Relaxed crystal structures

YRh2Al3 (P6/mmm), relaxed in r2SCAN:
{"group": "P6/mmm", "cell": {"a": 5.383, "c": 4.057}, "sites": [["Y", "1a", 0, 0, 0], ["Rh", "2c", "1/3", "2/3", 0], ["Al", "3g", 0.5, 0, 0.5]]}

ScRh2Al3 (P4/mmm), relaxed in r2SCAN:
{"group": "P4/mmm", "cell": {"a": 2.973, "c": 10.256}, "sites": [["Sc", "1a", 0, 0, 0], ["Rh", "2g", 0, 0, 0.353], ["Al", "1d", 0.5, 0.5, 0.5], ["Al", "2h", 0.5, 0.5, 0.209]]}

LiRh2Al3 (P-3m1), relaxed in r2SCAN:
{"group": "P-3m1", "cell": {"a": 4.208, "c": 5.213}, "sites": [["Li", "1b", 0, 0, 0.5], ["Rh", "2d", "1/3", "2/3", 0.1674], ["Al", "1a", 0, 0, 0], ["Al", "2d", "1/3", "2/3", 0.6633]]}

KPt2Al3 (P-3m1), relaxed in r2SCAN:
{"group": "P-3m1", "cell": {"a": 4.266, "c": 8.057}, "sites": [["K", "1b", 0, 0, 0.5], ["Pt", "2d", "1/3", "2/3", 0.1479], ["Al", "1a", 0, 0, 0], ["Al", "2d", "1/3", "2/3", 0.8214]]}

Pt2Al3 (P-3m1), no spin, relaxed in r2SCAN:
{"group": "P-3m1", "cell": {"a": 4.206, "c": 5.194}, "sites": [["Pt", "2d", "1/3", "2/3", 0.1666], ["Al", "1a", 0, 0, 0], ["Al", "2d", "1/3", "2/3", 0.6473]]}

Sc2PtAl3 (P63/mmc), relaxed in r2SCAN:
{"group": "P6_3/mmc", "cell": {"a": 5.323, "c": 8.431}, "sites": [["Sc", "4f", "1/3", "2/3", 0.0636], ["Pt", "2a", 0, 0, 0], ["Al", "6h", 0.8314, 0.6628, 0.25]]}

Sc2IrAl3 (P63/mmc), relaxed in r2SCAN:
{"group": "P6_3/mmc", "cell": {"a": 5.281, "c": 8.453}, "sites": [["Sc", "4f", "1/3", "2/3", 0.0558], ["Ir", "2a", 0, 0, 0], ["Al", "6h", 0.834, 0.668, 0.25]]}

Sc2PtAl3 (R-3m), relaxed in r2SCAN:
{"group": "R-3m", "cell": {"a": 5.306, "c": 12.737}, "sites": [["Sc", "6c", 0, 0, 0.3742], ["Pt", "3a", 0, 0, 0], ["Al", "9d", 0.5, 0, 0.5]]}

YRh2Al3 (P6/mmm), relaxed in r2SCAN:
{"group": "P6/mmm", "cell": {"a": 9.244, "c": 4.147}, "sites": [["Y", "1a", 0, 0, 0], ["Y", "2d", "1/3", "2/3", 0.5], ["Rh", "6l", 0.1843, 0.3686, 0], ["Al", "3f", 0.5, 0, 0], ["Al", "6k", 0.2982, 0, 0.5]]}
